Relaxed structures: I4/mmm VNi3(112) on Fm-3m PbSe(111)

3 cells of VNi3(112) on 4 of PbSe(111), with [11-1] along [1-10]; the film is strained by +1.8% and +0.5% in the plane and −0.5% along its normal. The learned potential PET-MAD placed the film on the substrate, for up to three pairs of terminations. DFT then relaxed up to 6 Å on each side of the interface, with the rest of the substrate held and the rest of the film rigid, and the same atoms of each slab alone.

The interface (54 Ni, 28 Pb, 28 Se and 18 V atoms), relaxed in r2SCAN+rVV10:
128
Lattice="-2.1726 3.763 0 -13.0356 -7.5261 0 0 0 50.4" pbc="T T F"
Pb -10.967 -1.316 7.043
Pb -4.45 2.447 7.043
Se -8.78 -2.56 8.419
Se -2.262 1.203 8.419
Se -10.799 -6.227 8.538
Se -4.281 -2.464 8.538
Pb -10.921 -3.79 10.218
Pb -4.404 -0.027 10.218
Pb -8.701 -0.012 10.355
Pb -2.183 3.751 10.355
Se -13.087 -5.048 12.043
Se -6.569 -1.284 12.043
Se -8.637 -4.984 12.111
Se -2.119 -1.221 12.111
Pb -10.863 -6.272 13.853
Pb -8.69 -2.509 13.853
Pb -4.345 -2.509 13.853
Pb -2.173 1.254 13.853
Se -10.863 -3.763 15.627
Se -6.518 -3.763 15.627
Se -4.345 0 15.627
Se 0 0 15.627
Pb -13.036 -5.017 17.401
Pb -8.69 -5.017 17.401
Pb -6.518 -1.254 17.401
Pb -2.173 -1.254 17.401
Se -10.863 -6.272 19.175
Se -8.69 -2.509 19.175
Se -4.345 -2.509 19.175
Se -2.173 1.254 19.175
Pb -10.863 -3.763 20.949
Pb -6.518 -3.763 20.949
Pb -4.345 0 20.949
Pb 0 0 20.949
Se -13.036 -5.017 22.723
Se -8.69 -5.017 22.723
Se -6.518 -1.254 22.723
Se -2.173 -1.254 22.723
Pb -10.863 -6.272 24.497
Pb -8.69 -2.509 24.497
Pb -4.345 -2.509 24.497
Pb -2.173 1.254 24.497
Se -4.436 -0.041 26.147
Se -6.635 -3.808 26.255
Se -14.989 -3.658 26.402
Se -10.753 -3.745 26.448
Pb -10.815 -1.257 27.998
Pb -6.379 -1.27 28.007
Pb -4.311 2.511 27.999
Pb -13.109 -5.119 28.31
Se -6.487 1.239 29.52
Se -2.254 1.233 29.574
Pb -10.49 -4.102 31.089
Pb -4.128 -0.219 31.165
Se -12.224 -6.857 31.427
Se -7.846 -1.763 31.471
Ni -11.494 -5.51 33.281
V -13.66 -4.321 33.334
Ni -11.458 -2.997 33.311
Ni -7.132 -3.018 33.29
V -9.354 -1.762 33.341
Ni -7.092 -0.477 33.283
Ni -0.658 0.738 33.331
Ni -9.281 -4.295 33.37
Ni -4.951 -1.761 33.407
Ni -2.776 -0.528 33.415
Ni -2.811 1.966 33.351
V -4.962 0.776 33.575
Ni -12.934 -5.504 35.337
V -10.79 -4.221 35.28
Ni -12.96 -2.987 35.293
Ni -8.604 -2.982 35.304
V -6.45 -1.719 35.287
Ni -8.626 -0.478 35.303
V -2.09 0.815 35.289
Ni -2.075 3.298 35.324
Ni -10.786 -1.733 35.369
Ni -4.254 -0.499 35.405
Ni -6.456 0.747 35.379
Ni -4.251 2.039 35.415
Ni -10.085 -5.475 37.344
Ni -12.241 -4.214 37.329
Ni -10.069 -2.968 37.343
Ni -5.751 -2.963 37.348
Ni -7.909 -1.711 37.33
Ni -1.376 2.057 37.339
V -12.242 -6.724 37.353
V -7.901 -4.224 37.365
V -3.548 -1.723 37.405
Ni -5.739 -0.468 37.361
Ni -1.368 -0.439 37.364
Ni -3.545 0.798 37.375
V -11.542 -2.929 39.334
V -7.197 -0.42 39.334
V -2.852 2.089 39.334
Ni -11.543 -5.439 39.359
Ni -13.711 -4.188 39.352
Ni -9.367 -4.184 39.358
Ni -7.198 -2.931 39.359
Ni -9.365 -1.679 39.352
Ni -5.022 -1.675 39.358
Ni -2.852 -0.422 39.359
Ni -5.02 0.829 39.352
Ni -0.677 0.834 39.358
Ni -12.998 -2.899 41.343
Ni -10.841 -1.655 41.342
Ni -8.653 -0.391 41.343
Ni -6.496 0.853 41.342
Ni -4.308 2.118 41.343
Ni -2.151 3.362 41.342
V -12.999 -5.428 41.407
Ni -10.835 -4.154 41.37
V -8.653 -2.919 41.407
Ni -6.49 -1.645 41.37
V -4.308 -0.41 41.407
Ni -2.144 0.863 41.37
V -10.126 -5.381 43.261
Ni -12.3 -4.162 43.333
Ni -10.096 -2.888 43.334
V -5.781 -2.873 43.261
Ni -7.955 -1.654 43.333
Ni -5.751 -0.38 43.334
V -1.436 -0.364 43.261
Ni -3.61 0.855 43.333
Ni -1.406 2.129 43.334
Ni -12.29 -6.651 43.354
Ni -7.945 -4.142 43.354
Ni -3.6 -1.633 43.354

The strained slab of I4/mmm VNi3(112) alone (54 Ni and 18 V atoms), relaxed in r2SCAN+rVV10:
72
Lattice="-2.1726 3.763 0 -13.0356 -7.5261 0 0 0 23.04" pbc="T T F"
Ni -11.479 -5.468 6.531
Ni -9.378 -4.255 6.531
Ni -11.499 -3.007 6.492
Ni -7.134 -2.959 6.531
Ni -5.032 -1.746 6.531
Ni -7.154 -0.499 6.492
Ni -2.788 -0.45 6.531
Ni -0.687 0.763 6.531
Ni -2.808 2.01 6.492
V -13.674 -4.258 6.614
V -9.328 -1.75 6.614
V -4.983 0.759 6.614
V -10.804 -4.21 8.443
V -6.459 -1.701 8.443
V -2.114 0.808 8.443
Ni -12.961 -5.492 8.492
Ni -12.96 -2.982 8.524
Ni -8.616 -2.984 8.492
Ni -10.79 -1.729 8.524
Ni -8.615 -0.473 8.524
Ni -4.27 -0.475 8.492
Ni -6.445 0.78 8.524
Ni -4.27 2.036 8.524
Ni -2.1 3.289 8.524
V -12.249 -6.725 10.542
Ni -10.084 -5.458 10.523
Ni -12.247 -4.213 10.511
V -7.904 -4.216 10.542
Ni -10.081 -2.962 10.511
Ni -5.739 -2.949 10.523
Ni -7.902 -1.704 10.511
V -3.559 -1.707 10.542
Ni -5.736 -0.453 10.511
Ni -1.394 -0.441 10.523
Ni -3.557 0.804 10.511
Ni -1.39 2.055 10.511
Ni -11.553 -5.426 12.523
Ni -13.721 -4.175 12.516
Ni -9.378 -4.17 12.522
V -11.552 -2.915 12.498
Ni -7.208 -2.917 12.523
Ni -9.376 -1.666 12.516
Ni -5.032 -1.661 12.522
V -7.207 -0.406 12.498
Ni -2.862 -0.408 12.523
Ni -5.03 0.843 12.516
Ni -0.687 0.847 12.522
V -2.862 2.102 12.498
Ni -10.845 -4.14 14.535
Ni -13.008 -2.886 14.507
Ni -10.851 -1.642 14.506
Ni -6.5 -1.632 14.535
Ni -8.663 -0.377 14.507
Ni -6.506 0.867 14.506
Ni -2.155 0.877 14.535
Ni -4.318 2.132 14.507
Ni -2.161 3.376 14.506
V -13.009 -5.414 14.571
V -8.664 -2.905 14.571
V -4.318 -0.397 14.571
V -10.137 -5.368 16.426
V -5.791 -2.859 16.426
V -1.446 -0.35 16.426
Ni -12.3 -6.637 16.518
Ni -12.31 -4.149 16.498
Ni -7.955 -4.128 16.518
Ni -10.106 -2.875 16.498
Ni -7.965 -1.64 16.498
Ni -3.61 -1.62 16.518
Ni -5.761 -0.366 16.498
Ni -3.62 0.869 16.498
Ni -1.416 2.143 16.498
